Relaxed surfaces of S2Nb2P11Ni7Mo3 (P3m1)

Miller indices refer to the conventional cell with roughly a = 3.4 Å, c = 35.9 Å. A slab's termination, or an adsorbate's site, needn't be the most stable one. Unless it was free, the lattice is the bulk crystal's, which may come from another functional.

A (0001) slab (3 Mo, 2 Nb, 7 Ni, 11 P and 2 S atoms), relaxed in r2SCAN with the first 19 atoms held:
25
Lattice="3.3622 0 0 -1.6811 2.9118 0 0 0 47.4963" pbc="T T F"
Ni 0 0 11.779
P 1.681 0.971 12.968
Mo 0 0 14.526
P 1.681 0.971 16.056
Ni 0 0 17.27
P 0 1.941 18.535
Ni 0 0 19.75
P 1.681 0.971 20.987
Ni 0 0 22.217
P 0 1.941 23.421
Ni 0 0 24.696
P 1.681 0.971 25.91
Mo 0 0 27.438
P 1.681 0.971 28.968
Ni 0 0 30.202
P 0 1.941 31.447
Mo 0 0 32.97
P 0 1.941 34.53
Ni 0 0 35.717
S 0 1.941 7.388
Nb 0 0 8.933
P 0 1.941 10.544
P 1.681 0.971 36.95
Nb 0 0 38.563
S 1.681 0.971 40.109

A (0001) slab (3 Mo, 2 Nb, 7 Ni, 11 P and 2 S atoms), relaxed in RPBE with the first 19 atoms held:
25
Lattice="3.3622 0 0 -1.6811 2.9118 0 0 0 47.7382" pbc="T T F"
Ni 0 0 11.798
P 1.681 0.971 13
Mo 0 0 14.562
P 1.681 0.971 16.094
Ni 0 0 17.323
P 0 1.941 18.605
Ni 0 0 19.837
P 1.681 0.971 21.088
Ni 0 0 22.337
P 0 1.941 23.562
Ni 0 0 24.849
P 1.681 0.971 26.078
Mo 0 0 27.609
P 1.681 0.971 29.143
Ni 0 0 30.39
P 0 1.941 31.648
Mo 0 0 33.175
P 0 1.941 34.739
Ni 0 0 35.941
S 0 1.941 7.332
Nb 0 0 8.901
P 0 1.941 10.521
P 1.681 0.971 37.215
Nb 0 0 38.837
S 1.681 0.971 40.406

A (0001) slab (3 Mo, 2 Nb, 7 Ni, 11 P and 2 S atoms), relaxed in RPBE with the first 13 atoms held:
25
Lattice="3.3622 0 0 -1.6811 2.9118 0 0 0 47.7382" pbc="T T F"
S 0 1.941 6.082
Nb 0 0 7.651
P 0 1.941 9.271
Ni 0 0 10.548
P 1.681 0.971 11.75
Mo 0 0 13.312
P 1.681 0.971 14.844
Ni 0 0 16.073
P 0 1.941 17.355
Ni 0 0 18.587
P 1.681 0.971 19.838
Ni 0 0 21.087
P 0 1.941 22.312
Ni 0 0 23.627
P 1.681 0.971 24.88
Mo 0 0 26.42
P 1.681 0.971 27.965
Ni 0 0 29.235
P 0 1.941 30.514
Mo 0 0 32.056
P 0 1.941 33.628
Ni 0 0 34.85
P 1.681 0.971 36.118
Nb 0 0 37.741
S 1.681 0.971 39.311

A (0001) slab with C added as an adsorbate (1 C, 12 Mo, 8 Nb, 28 Ni, 44 P and 8 S atoms), relaxed in RPBE with the first 48 atoms held:
101
Lattice="6.7245 0 0 -3.3622 5.8236 0 0 0 47.7382" pbc="T T F"
S 1.681 0.971 6.082
S 5.043 0.971 6.082
S 0 3.882 6.082
S 3.362 3.882 6.082
Nb 0 0 7.651
Nb 3.362 0 7.651
Nb -1.681 2.912 7.651
Nb 1.681 2.912 7.651
P 1.681 0.971 9.273
P 5.043 0.971 9.273
P 0 3.882 9.273
P 3.362 3.882 9.273
Ni 0 0 10.548
Ni 3.362 0 10.548
Ni -1.681 2.912 10.548
Ni 1.681 2.912 10.548
P 0 1.941 11.75
P 3.362 1.941 11.75
P -1.681 4.853 11.75
P 1.681 4.853 11.75
Mo 0 0 13.313
Mo 3.362 0 13.313
Mo -1.681 2.912 13.313
Mo 1.681 2.912 13.313
P 0 1.941 14.84
P 3.362 1.941 14.84
P -1.681 4.853 14.84
P 1.681 4.853 14.84
Ni 0 0 16.098
Ni 3.362 0 16.098
Ni -1.681 2.912 16.098
Ni 1.681 2.912 16.098
P 1.681 0.971 17.345
P 5.043 0.971 17.345
P 0 3.882 17.345
P 3.362 3.882 17.345
Mo 0 0 18.879
Mo 3.362 0 18.879
Mo -1.681 2.912 18.879
Mo 1.681 2.912 18.879
P 1.681 0.971 20.41
P 5.043 0.971 20.41
P 0 3.882 20.41
P 3.362 3.882 20.41
Ni 0 0 21.639
Ni 3.362 0 21.639
Ni -1.681 2.912 21.639
Ni 1.681 2.912 21.639
P 0.001 1.942 22.955
P 3.363 1.941 22.955
P -1.68 4.853 22.955
P 1.682 4.853 22.955
Ni 0.001 0.001 24.189
Ni 3.364 0 24.189
Ni -1.68 2.912 24.19
Ni 1.682 2.913 24.189
P 1.683 0.972 25.457
P 5.045 0.971 25.458
P 0.001 3.883 25.458
P 3.364 3.883 25.458
Ni 0.003 0.002 26.726
Ni 3.364 0.002 26.726
Ni -1.679 2.913 26.727
Ni 1.684 2.912 26.726
P 0.004 1.942 27.965
P 3.365 1.943 27.967
P -1.679 4.856 27.965
P 1.683 4.854 27.965
Ni 0.001 0 29.273
Ni 3.364 0.003 29.272
Ni -1.674 2.916 29.27
Ni 1.685 2.912 29.272
P 1.681 0.971 30.526
P 5.046 0.976 30.522
P 0.008 3.887 30.523
P 3.368 3.882 30.522
Mo 3.367 0.006 32.067
Mo -1.671 2.917 32.065
Mo 1.688 2.912 32.067
Mo 3.359 5.822 32.07
P 1.671 0.965 33.606
P 5.043 0.977 33.61
P 0.021 3.894 33.607
P 3.368 3.878 33.61
Ni -1.642 2.934 34.848
Ni 3.347 0.018 34.875
Ni 1.689 2.89 34.875
Ni 3.339 5.81 34.885
P 1.613 4.813 36.081
P 0.008 1.943 36.161
P 3.428 1.979 36.154
P -1.676 4.859 36.161
Nb -1.647 2.931 37.726
Nb 3.261 5.765 37.713
Nb 3.399 0.075 37.801
Nb 1.764 2.906 37.801
C 1.413 0.816 38.885
S 1.674 4.849 39.344
S 3.627 2.094 39.455
S 0.158 1.883 39.551
S -1.652 5.018 39.551

A (0001) slab with C added as an adsorbate (1 C, 12 Mo, 8 Nb, 28 Ni, 44 P and 8 S atoms), relaxed in RPBE with the first 52 atoms held:
101
Lattice="6.7245 0 0 -3.3622 5.8236 0 0 0 47.7382" pbc="T T F"
S 0 1.941 6.082
S 3.362 1.941 6.082
S -1.681 4.853 6.082
S 1.681 4.853 6.082
Nb 0 0 7.651
Nb 3.362 0 7.651
Nb -1.681 2.912 7.651
Nb 1.681 2.912 7.651
P 0 1.941 9.271
P 3.362 1.941 9.271
P -1.681 4.853 9.271
P 1.681 4.853 9.271
Ni 0 0 10.548
Ni 3.362 0 10.548
Ni -1.681 2.912 10.548
Ni 1.681 2.912 10.548
P 1.681 0.971 11.75
P 5.043 0.971 11.75
P 0 3.882 11.75
P 3.362 3.882 11.75
Mo 0 0 13.312
Mo 3.362 0 13.312
Mo -1.681 2.912 13.312
Mo 1.681 2.912 13.312
P 1.681 0.971 14.844
P 5.043 0.971 14.844
P 0 3.882 14.844
P 3.362 3.882 14.844
Ni 0 0 16.073
Ni 3.362 0 16.073
Ni -1.681 2.912 16.073
Ni 1.681 2.912 16.073
P 0 1.941 17.355
P 3.362 1.941 17.355
P -1.681 4.853 17.355
P 1.681 4.853 17.355
Ni 0 0 18.587
Ni 3.362 0 18.587
Ni -1.681 2.912 18.587
Ni 1.681 2.912 18.587
P 1.681 0.971 19.838
P 5.043 0.971 19.838
P 0 3.882 19.838
P 3.362 3.882 19.838
Ni 0 0 21.087
Ni 3.362 0 21.087
Ni -1.681 2.912 21.087
Ni 1.681 2.912 21.087
P 0 1.941 22.312
P 3.362 1.941 22.312
P -1.681 4.853 22.312
P 1.681 4.853 22.312
Ni 0 0 23.63
Ni 3.362 0.001 23.629
Ni -1.681 2.912 23.629
Ni 1.681 2.912 23.629
P 1.681 0.971 24.877
P 5.043 0.971 24.877
P 0 3.883 24.876
P 3.362 3.882 24.878
Mo 0 0.001 26.421
Mo 3.362 0.001 26.421
Mo -1.68 2.913 26.421
Mo 1.68 2.913 26.421
P 1.68 0.972 27.96
P 5.045 0.972 27.96
P 0 3.885 27.961
P 3.362 3.884 27.959
Ni 3.362 0.005 29.233
Ni -1.68 2.914 29.236
Ni 1.68 2.914 29.236
Ni -3.362 5.823 29.237
P 0 1.939 30.516
P 3.362 1.948 30.512
P -1.678 4.856 30.512
P 1.678 4.856 30.512
Mo 3.362 0.01 32.052
Mo -1.679 2.916 32.054
Mo 1.679 2.916 32.054
Mo 3.362 5.818 32.056
P 0 1.927 33.596
P 3.362 1.962 33.598
P -1.675 4.854 33.599
P 1.675 4.854 33.599
Ni 3.362 0.042 34.838
Ni -1.658 2.905 34.864
Ni 1.658 2.905 34.864
Ni 3.362 5.792 34.875
P 1.679 0.975 36.147
P 5.046 0.975 36.147
P 3.362 3.801 36.068
P 0 3.956 36.142
Nb 3.362 0.037 37.713
Nb 3.362 5.706 37.699
Nb -1.636 2.979 37.788
Nb 1.636 2.979 37.788
C 0 1.626 38.877
S 3.362 3.874 39.331
S 0 4.184 39.441
S 1.554 1.079 39.541
S 5.171 1.079 39.541

A (0001) slab with C added as an adsorbate (1 C, 12 Mo, 8 Nb, 28 Ni, 44 P and 8 S atoms), relaxed in RPBE with the first 48 atoms held:
101
Lattice="6.7245 0 0 -3.3622 5.8236 0 0 0 47.7382" pbc="T T F"
S 1.681 0.971 6.082
S 5.043 0.971 6.082
S 0 3.882 6.082
S 3.362 3.882 6.082
Nb 0 0 7.651
Nb 3.362 0 7.651
Nb -1.681 2.912 7.651
Nb 1.681 2.912 7.651
P 1.681 0.971 9.273
P 5.043 0.971 9.273
P 0 3.882 9.273
P 3.362 3.882 9.273
Ni 0 0 10.548
Ni 3.362 0 10.548
Ni -1.681 2.912 10.548
Ni 1.681 2.912 10.548
P 0 1.941 11.75
P 3.362 1.941 11.75
P -1.681 4.853 11.75
P 1.681 4.853 11.75
Mo 0 0 13.313
Mo 3.362 0 13.313
Mo -1.681 2.912 13.313
Mo 1.681 2.912 13.313
P 0 1.941 14.84
P 3.362 1.941 14.84
P -1.681 4.853 14.84
P 1.681 4.853 14.84
Ni 0 0 16.098
Ni 3.362 0 16.098
Ni -1.681 2.912 16.098
Ni 1.681 2.912 16.098
P 1.681 0.971 17.345
P 5.043 0.971 17.345
P 0 3.882 17.345
P 3.362 3.882 17.345
Mo 0 0 18.879
Mo 3.362 0 18.879
Mo -1.681 2.912 18.879
Mo 1.681 2.912 18.879
P 1.681 0.971 20.41
P 5.043 0.971 20.41
P 0 3.882 20.41
P 3.362 3.882 20.41
Ni 0 0 21.639
Ni 3.362 0 21.639
Ni -1.681 2.912 21.639
Ni 1.681 2.912 21.639
P 0 1.941 22.955
P 3.362 1.941 22.956
P -1.681 4.853 22.955
P 1.681 4.853 22.955
Ni 0 0 24.188
Ni -1.68 2.912 24.189
Ni 1.68 2.912 24.189
Ni 0 5.823 24.189
P 1.681 0.971 25.456
P 5.043 0.971 25.456
P 0 3.882 25.458
P 3.362 3.883 25.456
Ni 0 0 26.725
Ni 3.362 0.001 26.725
Ni 1.682 2.911 26.725
Ni 5.043 2.911 26.725
P 0 1.942 27.967
P 3.362 1.941 27.969
P -1.681 4.853 27.967
P 1.681 4.853 27.967
Ni 0 0 29.271
Ni -1.68 2.913 29.273
Ni 1.68 2.913 29.273
Ni 0 5.822 29.273
P 1.68 0.97 30.522
P 5.044 0.97 30.522
P 0 3.882 30.532
P 3.362 3.883 30.522
Mo 0 0 32.064
Mo 3.362 0.006 32.067
Mo 1.686 2.909 32.067
Mo 5.038 2.909 32.067
P 1.682 0.971 33.619
P 5.042 0.971 33.619
P 0 3.882 33.605
P 3.362 3.881 33.619
Ni 0 0 34.841
Ni 3.362 0.004 34.872
Ni 1.684 2.91 34.872
Ni 5.04 2.91 34.872
P 3.362 1.941 36.189
P 0 1.955 36.15
P -1.67 4.846 36.15
P 1.67 4.846 36.15
Nb 0 0 37.681
Nb 3.362 0.022 37.783
Nb 1.7 2.901 37.783
Nb 5.024 2.901 37.783
S 0 1.848 39.448
S 3.362 1.941 39.354
S -1.762 4.9 39.448
S 1.762 4.9 39.448
C 0 0 39.965

A (0001) slab with CH3 added as an adsorbate (1 C, 3 H, 12 Mo, 8 Nb, 28 Ni, 44 P and 8 S atoms), relaxed in RPBE with the first 48 atoms held:
104
Lattice="6.7245 0 0 -3.3622 5.8236 0 0 0 47.7382" pbc="T T F"
S 1.681 0.971 6.082
S 5.043 0.971 6.082
S 0 3.882 6.082
S 3.362 3.882 6.082
Nb 0 0 7.651
Nb 3.362 0 7.651
Nb -1.681 2.912 7.651
Nb 1.681 2.912 7.651
P 1.681 0.971 9.273
P 5.043 0.971 9.273
P 0 3.882 9.273
P 3.362 3.882 9.273
Ni 0 0 10.548
Ni 3.362 0 10.548
Ni -1.681 2.912 10.548
Ni 1.681 2.912 10.548
P 0 1.941 11.75
P 3.362 1.941 11.75
P -1.681 4.853 11.75
P 1.681 4.853 11.75
Mo 0 0 13.313
Mo 3.362 0 13.313
Mo -1.681 2.912 13.313
Mo 1.681 2.912 13.313
P 0 1.941 14.84
P 3.362 1.941 14.84
P -1.681 4.853 14.84
P 1.681 4.853 14.84
Ni 0 0 16.098
Ni 3.362 0 16.098
Ni -1.681 2.912 16.098
Ni 1.681 2.912 16.098
P 1.681 0.971 17.345
P 5.043 0.971 17.345
P 0 3.882 17.345
P 3.362 3.882 17.345
Mo 0 0 18.879
Mo 3.362 0 18.879
Mo -1.681 2.912 18.879
Mo 1.681 2.912 18.879
P 1.681 0.971 20.41
P 5.043 0.971 20.41
P 0 3.882 20.41
P 3.362 3.882 20.41
Ni 0 0 21.639
Ni 3.362 0 21.639
Ni -1.681 2.912 21.639
Ni 1.681 2.912 21.639
P 0 1.941 22.956
P 3.362 1.941 22.956
P -1.681 4.853 22.956
P 1.681 4.853 22.956
Ni 3.362 0 24.189
Ni -1.682 2.912 24.19
Ni 1.682 2.912 24.19
Ni -3.362 5.823 24.19
P 1.681 0.971 25.457
P 5.043 0.971 25.457
P 0 3.882 25.457
P 3.362 3.882 25.459
Ni 0 0.002 26.729
Ni 3.362 0 26.727
Ni -1.68 2.911 26.729
Ni 1.68 2.911 26.729
P 0 1.941 27.973
P 3.362 1.941 27.971
P -1.681 4.853 27.971
P 1.681 4.853 27.971
Ni 3.362 0 29.276
Ni -1.682 2.912 29.275
Ni 1.682 2.912 29.275
Ni 3.362 5.823 29.275
P 1.681 0.971 30.527
P 5.044 0.971 30.527
P 0 3.882 30.527
P 3.362 3.882 30.53
Mo 0 0.002 32.073
Mo 3.362 0 32.074
Mo -1.679 2.911 32.073
Mo 1.679 2.91 32.073
P 1.68 0.971 33.631
P 5.045 0.972 33.631
P 0 3.881 33.631
P 3.362 3.882 33.63
Ni 0 0.01 34.869
Ni 3.362 0 34.853
Ni -1.672 2.907 34.869
Ni 1.672 2.906 34.869
P 3.363 1.935 36.121
P -1.676 4.856 36.121
P 1.676 4.855 36.121
P 0 1.941 36.205
Nb 3.362 0 37.727
Nb 1.737 2.943 37.743
Nb 4.988 2.945 37.743
Nb 3.362 5.759 37.743
S 0 1.941 39.246
S 3.363 1.937 39.336
S -1.678 4.856 39.336
S 1.677 4.855 39.336
C 0 1.941 41.068
H 5.85 1.373 41.401
H 0.93 1.468 41.401
H -0.055 2.983 41.401
